Relaxed surfaces of SbSn5Te4 (R-3m)

Miller indices refer to the conventional cell with roughly a = 4.4 Å, c = 54.6 Å. A slab's termination, or an adsorbate's site, needn't be the most stable one. Unless it was free, the lattice is the bulk crystal's, which may come from another functional.

A (1 0 -1 19) slab (10 Sb, 50 Sn and 40 Te atoms), relaxed in r2SCAN+rVV10:
100
Lattice="8.843 0 0 -2.2108 30.2993 0 0 0 25.7575" pbc="T T F"
Sn -0.001 16.098 7.239
Te -0.001 25.995 7.45
Te 4.42 26 7.446
Te 2.161 14.172 7.657
Te 6.679 14.173 7.656
Sn 2.232 4.791 7.991
Sn 6.609 4.791 7.99
Sn 2.212 24.08 8.078
Sn 6.627 24.077 8.068
Sb 4.42 2.828 8.243
Sb -0.001 2.86 8.21
Sn -0.002 12.172 8.513
Sn 4.421 11.889 8.617
Te 0 21.516 8.599
Te 4.42 21.518 8.616
Te 2.236 9.848 9.11
Te 6.604 9.847 9.111
Sn 2.161 0.766 9.291
Sn 6.677 0.767 9.29
Sn 2.21 19.558 9.349
Sn 6.63 19.559 9.353
Te 2.209 28.924 9.769
Te 6.631 28.943 9.823
Te 4.422 17.168 9.894
Te -0.001 17.156 9.982
Sn 0 7.781 10.13
Sn 4.42 7.893 10.124
Sn -0.018 26.784 10.23
Sn 4.435 26.783 10.227
Sn 2.282 15.117 10.473
Sn 6.56 15.117 10.471
Sb 2.223 5.792 10.77
Sb 6.617 5.794 10.769
Sn 4.42 3.715 11.035
Sn -0.001 3.764 10.997
Te 2.21 24.618 11.019
Te 6.63 24.606 11.013
Te 4.42 12.937 11.327
Te 0 12.991 11.329
Sn 0.005 22.425 11.397
Sn 4.414 22.425 11.425
Sn 2.146 10.849 12.046
Sn 6.697 10.848 12.047
Te 2.203 1.714 12.074
Te 6.637 1.712 12.074
Te 2.206 20.238 12.232
Te 6.637 20.24 12.234
Sn 2.212 29.823 12.647
Sn 4.424 18.128 12.844
Sb -0.001 8.804 12.874
Sb 4.422 8.887 12.883
Sn 6.63 29.862 12.914
Sn -0.001 18.168 13.111
Te 0.005 27.753 13.525
Te 4.417 27.751 13.524
Sn 2.275 6.842 13.712
Sn 6.568 6.843 13.71
Te 2.219 15.977 13.684
Te 6.627 15.979 13.684
Sn 6.64 25.565 14.332
Te 4.421 4.701 14.428
Te 0.001 4.755 14.431
Sn 2.206 25.565 14.36
Sn 0.002 13.976 14.723
Te 0.001 23.373 14.738
Te 4.424 23.385 14.744
Sn 4.423 13.927 14.76
Sb 2.199 11.899 14.987
Sb 6.647 11.898 14.988
Sn 2.139 2.575 15.285
Sn 6.705 2.575 15.286
Sn 2.228 21.207 15.528
Sn 6.619 21.207 15.53
Sn 0.002 9.798 15.634
Sn 4.422 9.91 15.628
Te 4.422 0.535 15.776
Te 0 0.523 15.863
Te 4.423 19.048 15.934
Te 0.002 19.067 15.989
Sn 0 28.433 16.408
Sn 4.424 28.431 16.405
Sn 2.26 16.925 16.467
Sn 6.588 16.924 16.467
Te 2.185 7.843 16.647
Te 6.66 7.844 16.647
Sn 0 5.802 17.14
Te 6.634 26.473 17.141
Sn 4.423 5.52 17.245
Te 2.21 26.475 17.159
Sb 4.423 14.831 17.548
Sb 0.001 14.863 17.515
Sn -0.001 23.911 17.68
Sn 4.427 23.913 17.69
Sn 2.19 12.9 17.766
Sn 6.656 12.9 17.767
Te 2.261 3.519 18.1
Te 6.585 3.518 18.102
Te 2.212 21.996 18.308
Te 6.634 21.991 18.311
Sn 4.423 1.593 18.518

A (1 1 -2 18) slab (6 Sb, 30 Sn and 24 Te atoms), relaxed in r2SCAN+rVV10:
60
Lattice="7.6583 0 0 2.5528 22.4916 0 0 0 25.9796" pbc="T T F"
Sn 5.148 17.171 7.309
Te 6.314 14.52 7.692
Sn 6.466 21.371 7.736
Te 7.542 18.666 8.117
Sb 6.41 0.279 8.402
Sn 7.778 11.487 8.7
Sn 8.834 15.687 8.933
Te 7.637 4.431 9.016
Te 1.25 8.747 9.246
Te 2.522 13.008 9.423
Sn 2.489 20.296 9.439
Sn 1.089 1.823 9.818
Te 3.887 17.265 9.958
Sn 2.333 5.887 10.095
Sn 3.653 10.071 10.295
Sb 5.119 21.421 10.37
Sn 5.205 14.544 10.456
Te 3.768 3.22 10.731
Sn 5.164 0.403 11.031
Te 5.112 7.477 10.993
Sn 6.395 18.806 11.064
Te 6.455 11.748 11.294
Sn 6.317 4.686 11.625
Te 7.717 15.933 11.644
Sn 7.551 8.94 12.074
Sb 8.92 20.254 12.099
Sn 8.94 13.229 12.412
Te 7.581 1.894 12.515
Te 1.211 6.204 12.876
Sn 2.536 17.572 12.896
Te 2.618 10.422 13.104
Sn 3.846 21.546 13.083
Te 3.907 14.733 13.464
Sn 2.548 3.397 13.568
Sn 3.936 7.687 13.906
Sb 5.12 18.864 13.881
Te 3.771 0.693 14.336
Sn 5.17 11.941 14.355
Te 5.032 4.878 14.686
Sn 6.323 16.224 14.948
Sn 7.645 20.312 14.915
Te 6.376 9.149 14.987
Te 7.719 13.406 15.249
Sn 6.282 2.083 15.523
Sb 8.921 17.697 15.609
Sn 7.835 6.555 15.685
Sn 1.496 10.739 15.885
Te 2.495 21.853 16.022
Sn 2.74 14.803 16.161
Sn 3.893 18.822 16.541
Te 1.307 3.618 16.556
Te 2.579 7.88 16.733
Sn 2.654 0.939 17.047
Te 3.85 12.196 16.964
Sn 3.709 5.14 17.28
Sb 5.077 16.348 17.577
Te 6.498 20.451 17.862
Sn 7.574 17.747 18.244
Te 5.174 2.106 18.287
Sn 8.892 21.947 18.671

A (1 0 -1 13) slab (4 Sb, 20 Sn and 16 Te atoms), relaxed in r2SCAN+rVV10 with the first 15 atoms held:
40
Lattice="4.4215 0 0 -2.2108 24.6018 0 0 0 25.2109" pbc="T T F"
Te 0 24.153 10.695
Sn 2.211 21.99 10.942
Te 0 19.742 11.267
Sn 2.211 17.533 11.556
Te 0 15.325 11.845
Sn 2.211 13.077 12.169
Te 0 10.913 12.417
Sn 2.211 8.608 12.794
Sb 0 6.524 12.969
Sn 2.211 4.44 13.144
Te 0 2.134 13.522
Sn 0 24.572 13.769
Te 2.211 22.325 14.094
Sn 0 20.116 14.383
Te 2.211 17.907 14.672
Sb 0.003 1.477 7.166
Sn 2.214 3.41 7.198
Sn 0.001 23.727 7.772
Te 2.212 21.635 7.874
Sn 0 19.243 8.346
Te 2.211 17.178 8.46
Sn -0.002 14.807 8.945
Te 2.211 12.706 8.976
Te 2.212 8.333 9.486
Sn -0.002 10.45 9.466
Sn 0 6.169 10.036
Sn 0 1.932 10.058
Sb 2.21 3.977 10.105
Sn -0.001 15.514 15.186
Te 2.211 13.422 15.263
Sn -0.002 11.003 15.418
Sb 2.21 9.048 15.818
Sn -0.002 6.866 15.879
Te 2.21 4.721 16.28
Sn -0.002 2.441 16.426
Te 2.21 0.348 16.828
Sn 2.21 22.578 17.046
Te -0.001 20.547 17.391
Sn 2.208 18.01 17.667
Te -0.003 16.03 18.037

A (1 1 -2 12) slab (6 Sb, 30 Sn and 24 Te atoms), relaxed in r2SCAN+rVV10:
60
Lattice="7.6583 0 0 2.5528 20.202 0 0 0 25.8167" pbc="T T F"
Te 5.053 18.782 7.134
Sn 7.72 8.945 7.427
Te 3.764 14.62 7.604
Sn 6.435 4.712 7.734
Sb 2.592 10.396 7.846
Sn 4.843 0.158 7.916
Te 1.156 6.333 8.275
Sn 6.054 16.303 8.371
Te 7.709 2.189 8.569
Sn 4.885 12.251 8.889
Te 8.908 18.052 8.994
Sn 3.795 8.168 9.313
Sn 2.544 3.639 9.593
Te 7.66 13.642 9.579
Sn 3.798 19.543 9.718
Sb 6.391 9.479 10.013
Sn 2.506 15.32 10.229
Te 5.224 5.283 10.343
Sn 9.028 11.015 10.402
Te 3.87 1.059 10.604
Te 5.045 17.081 11.083
Sn 7.679 7.051 11.153
Sn 6.476 2.649 11.283
Te 3.743 12.83 11.56
Sn 7.752 18.584 11.751
Sb 2.56 8.583 11.941
Te 1.394 4.287 12.207
Sn 6.467 14.423 12.2
Te 0.022 0.093 12.693
Sn 5.128 10.128 12.655
Te 8.913 16.118 13.123
Sn 3.806 6.084 13.162
Sn 2.467 1.789 13.617
Te 7.541 11.924 13.61
Sb 6.375 7.628 13.876
Sn 3.736 17.829 14.066
Te 5.192 3.381 14.257
Sn 2.458 13.562 14.533
Sn 1.255 9.16 14.663
Te 6.443 19.332 14.734
Te 5.065 15.152 15.212
Sn 7.565 5.196 15.415
Te 3.711 10.928 15.474
Sn 6.429 0.891 15.588
Sb 2.543 6.733 15.804
Sn 7.689 16.871 16.099
Te 1.274 2.569 16.238
Sn 6.39 12.572 16.224
Sn 5.14 8.044 16.503
Te 2.58 18.361 16.823
Sn 4.049 3.961 16.928
Te 8.884 14.022 17.248
Sn 5.434 20.11 17.445
Te 7.779 9.878 17.542
Sn 4.092 16.053 17.9
Sb 6.342 5.816 17.971
Sn 2.5 11.499 18.083
Te 5.171 1.592 18.213
Sn 1.215 7.266 18.39
Te 6.434 17.631 18.682

A (11-29) slab (10 Sb, 50 Sn and 40 Te atoms), relaxed in r2SCAN+rVV10:
100
Lattice="15.3166 0 0 -1.2764 19.3368 0 0 0 24.6633" pbc="T T F"
Te 5.119 0.118 7.444
Te 12.688 0.317 7.366
Sn 1.309 6.303 7.418
Te 3.681 7.95 7.741
Te 11.589 7.994 7.725
Sn 7.717 13.891 7.821
Sn 0.145 13.887 7.869
Sn 15.034 1.965 8.045
Sb 10.182 15.49 8.032
Sn 7.468 1.857 8.112
Sb 2.632 15.473 8.136
Te 10.222 3.816 8.534
Sn 13.955 9.568 8.517
Te 2.522 3.88 8.565
Sn 6.462 9.708 8.555
Sn 12.53 17.349 8.874
Te 8.943 11.434 8.979
Te 1.503 11.532 9.032
Sn 4.946 17.295 9.082
Sn 4.999 5.612 9.233
Sn 12.599 5.558 9.163
Te -0.08 19.007 9.259
Te 7.563 18.945 9.442
Sn 11.457 13.375 9.58
Te 7.699 7.293 9.682
Sn 11.405 1.342 9.79
Sn 3.692 13.394 9.843
Sn 3.862 1.189 9.859
Te 0.039 7.313 9.899
Sn 10.332 8.859 10.206
Sb 6.422 14.721 10.338
Sb 14.023 14.786 10.278
Sn 2.68 8.927 10.379
Te 6.366 2.996 10.624
Sn 9.074 16.249 10.603
Sn 1.307 16.281 10.617
Te 14.031 2.969 10.652
Te 5.221 10.626 11.044
Te 12.829 10.557 11.037
Sn 8.987 4.654 11.06
Sn 1.308 4.606 11.208
Te 11.433 18.166 11.473
Sn -0.026 12.412 11.638
Te 3.702 18.227 11.556
Sn 7.733 12.402 11.655
Te 11.549 6.444 11.816
Sn 0.012 0.443 11.928
Te 3.882 6.43 11.86
Sn 7.586 0.57 12.189
Sb 10.293 13.976 12.247
Sb 2.471 14.082 12.416
Sn 6.454 8.151 12.474
Sn 14.028 8.278 12.735
Te 2.491 2.277 12.847
Te 10.159 2.291 12.803
Sn 12.79 15.646 13.026
Sn 5.031 15.655 13.009
Te 9.062 9.831 13.107
Te 1.33 9.892 13.19
Sn 12.732 4.115 13.455
Sn 5.053 4.067 13.603
Te 7.543 17.432 13.619
Te -0.065 17.501 13.627
Te 7.674 5.725 14.04
Te 0.009 5.752 14.012
Sn 11.457 11.777 14.046
Sn 3.689 11.809 14.06
Sb 6.341 13.337 14.326
Sn 10.084 19.131 14.284
Sb 14.057 13.272 14.385
Sn 2.432 19.199 14.457
Te 14.001 1.408 14.764
Sn 10.178 7.532 14.804
Sn 9.072 14.664 14.82
Sn 2.635 7.379 14.873
Te 6.342 1.428 14.981
Sn 1.307 14.683 15.083
Te 5.201 9.113 15.222
Sn 9.041 3.109 15.43
Te 12.844 9.05 15.404
Sn 1.441 3.163 15.5
Sn 7.818 10.763 15.582
Te 11.261 16.526 15.631
Te 3.821 16.624 15.684
Sn 0.234 10.709 15.789
Te 11.518 4.841 16.098
Te 3.818 4.905 16.129
Sn 6.302 18.35 16.108
Sn -1.191 18.49 16.146
Sb 10.132 12.585 16.527
Sn 14.323 6.756 16.618
Sn 6.573 6.864 16.552
Sb 2.582 12.568 16.632
Sn 5.047 14.167 16.842
Sn 12.619 14.171 16.794
Te 2.451 0.727 16.938
Te 10.359 0.771 16.922
Sn 12.731 2.418 17.246
Te 8.922 8.603 17.219
Te 1.352 8.404 17.298

A (1 0 -1 13) slab (8 Sb, 40 Sn and 32 Te atoms), relaxed in r2SCAN+rVV10 with the first 30 atoms held:
80
Lattice="8.843 0 0 -2.2108 24.6018 0 0 0 25.5884" pbc="T T F"
Te 0 16.079 10.828
Te 4.422 16.079 10.828
Sn 2.211 13.773 11.206
Sn 6.632 13.773 11.206
Sb 0 11.689 11.381
Sb 4.422 11.689 11.381
Sn 2.211 9.605 11.556
Sn 6.632 9.605 11.556
Te 0 7.299 11.933
Te 4.422 7.299 11.933
Sn 2.211 5.136 12.181
Sn 6.632 5.136 12.181
Te 0 2.888 12.505
Te 4.422 2.888 12.505
Sn 2.211 0.679 12.794
Sn 6.632 0.679 12.794
Te 2.211 23.072 13.083
Te 6.632 23.072 13.083
Sn 0 20.825 13.408
Sn 4.422 20.825 13.408
Te 2.211 18.661 13.655
Te 6.632 18.661 13.655
Sn 0 16.355 14.033
Sn 4.422 16.355 14.033
Sb 2.211 14.271 14.208
Sb 6.632 14.271 14.208
Sn 0 12.187 14.383
Sn 4.422 12.187 14.383
Te 2.211 9.882 14.76
Te 6.632 9.882 14.76
Sn 0.003 19.914 7.332
Te 2.175 17.992 7.463
Te 6.673 17.985 7.474
Sn 4.428 15.506 7.922
Sn -0.006 15.802 7.882
Te 2.23 13.507 8.101
Te 6.623 13.515 8.075
Sn -0.001 11.184 8.492
Sn 4.422 11.281 8.484
Sb 2.229 9.13 8.615
Sb 6.625 9.118 8.616
Sn 0.005 7.127 8.994
Sn 4.421 7.088 9.003
Te 2.211 4.671 9.083
Te 6.64 4.687 9.176
Sn 0.038 2.603 9.507
Sn 4.388 2.618 9.506
Te 2.215 0.267 9.714
Te 6.634 0.294 9.7
Sn 2.264 22.774 10.073
Sn 6.581 22.778 10.074
Te 0.002 20.488 10.253
Te 4.425 20.491 10.3
Sn 2.248 18.283 10.396
Sn 6.594 18.284 10.408
Sn 0.038 7.676 15.18
Sn 4.385 7.677 15.192
Te 2.208 5.469 15.289
Te 6.631 5.472 15.335
Sn 0.051 3.182 15.515
Sn 4.368 3.186 15.516
Te 2.209 1.065 15.889
Te 6.628 1.092 15.874
Sn 2.245 23.343 16.082
Sn 6.594 23.358 16.081
Te -0.008 21.273 16.413
Te 4.422 21.289 16.506
Sn 6.628 18.833 16.594
Sn 2.211 18.872 16.585
Sb 0.008 16.843 16.973
Sb 4.404 16.83 16.973
Sn 2.211 14.68 17.104
Sn 6.634 14.776 17.096
Te 0.009 12.445 17.514
Te 4.402 12.453 17.487
Sn 6.638 10.159 17.707
Sn 2.205 10.454 17.667
Te -0.041 7.975 18.114
Te 4.458 7.969 18.125
Sn 6.629 6.046 18.257

A (1 0 -1 19) slab (5 Sb, 25 Sn and 20 Te atoms), relaxed in r2SCAN+rVV10 with the first 19 atoms held:
50
Lattice="4.4215 0 0 -2.2108 30.2993 0 0 0 25.5432" pbc="T T F"
Sn 2.211 15.134 10.87
Te 2.211 24.579 11.035
Sn 0 3.766 11.144
Te 0 13.055 11.517
Sn 0 22.463 11.731
Te 2.211 1.571 11.945
Sn 2.211 10.86 12.318
Te 2.211 20.347 12.427
Sn 2.211 29.791 12.592
Sb 0 8.846 12.879
Sn 0 18.199 13.165
Te 0 27.644 13.33
Sn 2.211 6.831 13.44
Te 2.211 16.12 13.812
Sn 2.211 25.528 14.026
Te 0 4.636 14.241
Sn 0 13.925 14.613
Te 0 23.412 14.722
Sn 2.211 2.557 14.888
Sn 0 16.377 7.401
Te 0 25.773 7.378
Sn 2.211 4.702 7.812
Te 2.211 14.449 7.812
Sn 2.211 23.905 8.111
Sb 0 2.833 8.344
Sn 0 12.01 8.76
Te 0 21.485 8.799
Sn 2.211 0.681 9.113
Te 2.211 10.067 9.231
Sn 2.211 19.608 9.546
Te 2.211 28.83 9.52
Sn 0 7.808 10.095
Sn 0 26.769 10.111
Te 0 17.209 10.197
Sb 2.211 5.799 10.572
Sb 2.211 11.975 15.134
Te 0 0.555 15.5
Sn 2.211 21.282 15.645
Sn 0 9.69 15.707
Te 0 19.163 16.094
Sn 0 28.497 16.161
Te 2.211 7.808 16.458
Sn 2.211 16.987 16.646
Te 2.211 26.571 16.916
Sn 0 5.343 17.115
Sb 0 14.911 17.423
Sn 0 24.143 17.637
Te 2.211 3.436 17.691
Sn 2.211 13.007 17.882
Te 2.211 22.245 18.37

A (1 1 -2 21) slab (7 Sb, 35 Sn and 28 Te atoms), relaxed in r2SCAN+rVV10 with the first 28 atoms held:
70
Lattice="7.6583 0 0 -1.2764 23.8623 0 0 0 27.2563" pbc="T T F"
Sn 2.553 3.997 11.458
Sb 2.553 10.959 11.58
Sn 2.553 17.92 11.702
Te 3.829 1.134 11.923
Sn 3.829 8.264 12.188
Te 3.829 15.143 12.241
Sn 3.829 22.173 12.421
Te 5.106 5.341 12.602
Sn 5.106 12.22 12.654
Te 5.106 19.35 12.92
Sn 6.382 2.564 13.141
Sb 6.382 9.525 13.263
Sn 6.382 16.486 13.385
Te 6.382 23.563 13.605
Sn 0 6.83 13.871
Te 0 13.709 13.924
Sn 0 20.739 14.104
Te 1.276 3.907 14.285
Sn 1.276 10.786 14.337
Te 1.276 17.916 14.603
Sn 2.553 1.13 14.823
Sb 2.553 8.091 14.946
Sn 2.553 15.052 15.068
Te 2.553 22.129 15.288
Sn 3.829 5.396 15.554
Te 3.829 12.276 15.606
Sn 3.829 19.306 15.787
Te 5.106 2.473 15.968
Sn 0.128 12.403 7.323
Te 1.278 9.732 7.622
Sb 2.497 13.921 8.166
Sn 2.635 6.828 8.335
Te 3.719 3.982 8.673
Sn 3.552 11.278 8.836
Te 3.807 17.957 9.003
Sn 5.145 1.259 9.305
Te 5.016 8.165 9.31
Sn 4.924 15.298 9.494
Te 5.027 22.152 9.644
Sn 6.154 5.353 9.815
Sb 6.36 12.312 9.908
Sn 6.177 19.346 10.143
Te -0.039 2.491 10.219
Sn 0.037 9.708 10.43
Te 0.001 16.532 10.623
Sn -0.218 23.455 10.746
Sn 1.196 13.705 10.785
Te 1.28 6.757 10.942
Te 1.318 20.77 11.333
Sn 5.184 9.366 16.005
Te 5.092 16.473 16.319
Sn 5.29 23.663 16.45
Sb 6.4 6.666 16.618
Sn 6.386 13.59 16.789
Sn 0.093 3.882 16.984
Te 6.434 20.724 17.094
Te -0.032 10.839 17.252
Sn 0.212 18.013 17.395
Te 1.335 1.059 17.588
Sn 1.377 7.749 17.604
Sn 1.234 22.067 17.918
Te 1.388 15.018 18.009
Sb 2.643 5.205 18.24
Sn 2.748 12.323 18.377
Te 2.654 19.222 18.604
Sn 3.772 16.465 18.933
Te 3.983 9.323 18.968
Sn 5.026 6.594 19.242
Te 5.192 13.406 19.654
Sn 6.353 10.751 19.913

A (1 0 -1 13) slab (4 Sb, 20 Sn and 16 Te atoms), relaxed in r2SCAN+rVV10 with the first 16 atoms held:
40
Lattice="4.4215 0 0 -2.2108 24.6018 0 0 0 25.2639" pbc="T T F"
Te 2.211 6.218 10.545
Sn 0 3.971 10.869
Te 2.211 1.807 11.117
Sn 2.211 24.103 11.495
Sb 0 22.019 11.67
Sn 2.211 19.935 11.845
Te 0 17.63 12.222
Sn 2.211 15.466 12.47
Te 0 13.218 12.794
Sn 2.211 11.01 13.083
Te 0 8.801 13.372
Sn 2.211 6.553 13.696
Te 0 4.39 13.944
Sn 2.211 2.084 14.322
Sb 0 0 14.497
Sn 0 22.518 14.672
Te 0.003 8.062 7.174
Sn 2.214 6.074 7.561
Te 0.003 3.577 7.839
Sn 2.213 1.537 8.183
Te 2.213 23.796 8.349
Sn 0.003 21.719 8.775
Sb 2.213 19.48 8.882
Sn 0.005 17.51 9.227
Te 2.211 15.079 9.417
Sn 0.004 12.968 9.783
Sn 0.002 8.538 10.032
Te 2.21 10.672 9.97
Te 2.209 20.224 15.043
Sn 0.003 17.946 15.215
Te 2.208 15.823 15.623
Sn 0.006 13.574 15.779
Te 2.209 11.439 16.216
Sn 0.005 9.194 16.283
Te 2.209 6.988 16.759
Sn 0.004 4.768 16.882
Sb 2.21 2.581 17.268
Sn 0.001 0.625 17.375
Te -0.003 22.547 17.837
Sn 2.208 20.605 17.965

A (1 1 -2 21) slab (7 Sb, 35 Sn and 28 Te atoms), relaxed in r2SCAN+rVV10 with the first 25 atoms held:
70
Lattice="7.6583 0 0 -1.2764 23.8623 0 0 0 25.7938" pbc="T T F"
Sb 1.276 20.484 10.848
Sn 2.553 3.583 10.97
Te 2.553 10.659 11.191
Te 3.829 0.806 11.509
Sn 2.553 17.789 11.457
Sn 3.829 7.836 11.69
Te 3.829 14.866 11.87
Sn 3.829 21.745 11.923
Te 5.106 5.012 12.188
Sn 5.106 12.089 12.409
Sb 5.106 19.05 12.531
Sn 6.382 2.149 12.653
Te 6.382 9.225 12.873
Sn 6.382 16.355 13.139
Te 6.382 23.234 13.192
Sn 0 6.402 13.372
Te 0 13.432 13.553
Sn 0 20.311 13.605
Te 1.276 3.579 13.871
Sn 1.276 10.655 14.092
Sb 1.276 17.616 14.214
Sn 2.553 0.715 14.336
Te 2.553 7.792 14.556
Sn 2.553 14.921 14.822
Te 2.553 21.801 14.874
Te 1.231 9.327 7.219
Sb 1.299 23.324 7.361
Sn 1.354 16.343 7.557
Sn 2.472 6.742 7.787
Te 2.446 13.622 7.816
Te 3.844 3.501 8.241
Sn 2.551 20.854 8.218
Sn 3.618 10.563 8.399
Te 3.766 17.657 8.512
Sn 4.801 0.706 8.715
Te 5.034 7.863 8.796
Sn 4.882 14.914 9.111
Sb 5.095 21.908 9.207
Sn 6.166 4.879 9.405
Te 6.365 12.091 9.564
Te 0.027 2.218 9.928
Sn -0.033 9.35 9.936
Sn 6.328 19.234 9.903
Sn 0.058 23.235 9.951
Te 0.026 16.302 10.18
Te 1.324 6.468 10.494
Sn 1.2 13.48 10.51
Sn 3.897 4.979 15.238
Te 3.828 11.973 15.266
Sn 3.777 18.833 15.416
Te 5.079 2.136 15.582
Sn 5.116 9.128 15.813
Sb 5.142 16.191 15.863
Sn 5.189 23.105 15.876
Te 6.418 6.345 16.215
Sn 6.549 13.499 16.299
Sn 0.189 3.632 16.632
Te 6.527 20.435 16.575
Sn 0.19 17.447 16.931
Te 0.095 10.565 16.978
Te 1.333 0.725 17.271
Sn 1.513 7.886 17.371
Sb 1.331 14.784 17.544
Sn 1.265 21.756 17.533
Te 2.654 4.784 17.963
Sn 2.623 11.755 17.954
Sn 3.763 2.088 18.209
Te 2.672 18.82 18.188
Te 3.885 9.147 18.541
Sn 3.76 16.132 18.482

A (10-11) slab (6 Sb, 30 Sn and 24 Te atoms), relaxed in r2SCAN+rVV10:
60
Lattice="8.843 0 0 -2.2108 18.2086 0 0 0 25.7392" pbc="T T F"
Sn 2.199 8.911 7.452
Te 2.215 3.032 7.553
Te 6.635 3.022 7.569
Te 0.021 10.64 8.245
Sn 4.438 16.444 8.178
Sn -0.01 16.476 8.179
Sn 0.01 4.9 8.264
Sn 4.42 4.907 8.275
Te 4.413 10.622 8.257
Sn 2.233 12.528 9.335
Sb 2.221 18.029 9.338
Sb 6.628 18.059 9.339
Sn 6.608 12.868 9.532
Te 2.213 7.154 9.845
Te 6.645 7.237 9.808
Sn 2.229 1.849 10.197
Sn 6.619 1.886 10.224
Te -0.002 14.682 10.523
Te 4.424 14.674 10.528
Sn 4.477 9.041 10.745
Sn -0.046 9.104 10.765
Te 0.011 3.901 11.061
Te 4.414 3.896 11.065
Sn 6.632 16.628 11.865
Sn 2.209 16.681 11.904
Te 2.222 11.221 11.994
Te 6.63 11.23 11.966
Sn 6.661 5.779 12.364
Sn 2.166 5.803 12.586
Sb 2.211 0.268 12.87
Sb 6.632 0.268 12.87
Sn 0.044 12.942 13.153
Sn 4.392 12.966 13.375
Te -0.011 7.524 13.745
Sn 0.002 2.065 13.835
Te 4.424 7.515 13.774
Sn 4.421 2.117 13.874
Te 2.2 14.844 14.679
Te 6.64 14.849 14.675
Sn 2.257 9.641 14.974
Sn 6.576 9.704 14.994
Te 2.213 4.063 15.216
Te 6.63 4.071 15.211
Sn -0.018 16.897 15.542
Sn 4.435 16.86 15.515
Te 4.409 11.508 15.931
Te -0.002 11.591 15.894
Sn 4.446 5.878 16.207
Sb -0.01 0.716 16.402
Sb 4.426 0.686 16.4
Sn -0.022 6.217 16.404
Te 2.189 8.106 17.494
Te 6.64 8.123 17.483
Sn 2.201 13.845 17.475
Sn 6.634 13.839 17.464
Sn 2.221 2.27 17.56
Sn 6.616 2.301 17.561
Te -0.005 15.714 18.186
Te 4.418 15.723 18.17
Sn 0.012 9.834 18.287

A (11-26) slab (5 Sb, 25 Sn and 20 Te atoms), relaxed in r2SCAN+rVV10:
50
Lattice="7.6583 0 0 2.5528 18.6942 0 0 0 24.6242" pbc="T T F"
Te 8.707 14.782 7.346
Sn 7.692 5.233 7.445
Te 2.393 6.922 7.553
Sn 3.604 16.321 7.703
Sb 6.222 18.341 7.985
Sn 5.191 8.858 8.158
Te 7.618 10.597 8.378
Sn 6.155 1.163 8.639
Sn 2.395 12.639 8.791
Te 1.235 3.033 8.949
Sn 3.661 4.821 9.362
Te 5.013 14.293 9.358
Sn 7.471 16.293 9.555
Te 6.334 6.593 9.722
Sn 1.303 8.379 9.929
Sb 2.495 17.7 10.062
Sn 2.562 0.449 10.509
Te 3.861 9.994 10.498
Sn 6.485 11.766 10.874
Te 5.15 2.392 11.116
Te 8.951 13.596 11.345
Sn 7.71 4.048 11.509
Te 2.595 5.979 11.874
Sn 3.862 15.483 11.854
Sn 5.106 7.778 12.312
Sb 6.382 17.126 12.312
Sn 6.349 0.074 12.77
Te 7.616 9.578 12.75
Sn 2.501 11.509 13.115
Te 1.26 1.961 13.28
Te 5.061 13.164 13.508
Sn 3.726 3.791 13.75
Te 6.35 5.563 14.126
Sn 7.649 15.108 14.115
Sb 2.61 16.551 14.562
Sn 1.249 7.178 14.695
Te 3.877 8.964 14.902
Sn 5.293 17.958 15.069
Te 5.198 1.264 15.266
Sn 6.55 10.736 15.262
Te 8.976 12.524 15.675
Sn 7.816 2.918 15.833
Sn 4.056 14.394 15.985
Te 2.593 4.96 16.246
Sn 5.02 6.699 16.466
Sb 6.542 15.91 16.639
Sn 9.16 17.93 16.921
Te 7.818 8.635 17.072
Sn 2.519 10.324 17.179
Te 1.504 0.775 17.278
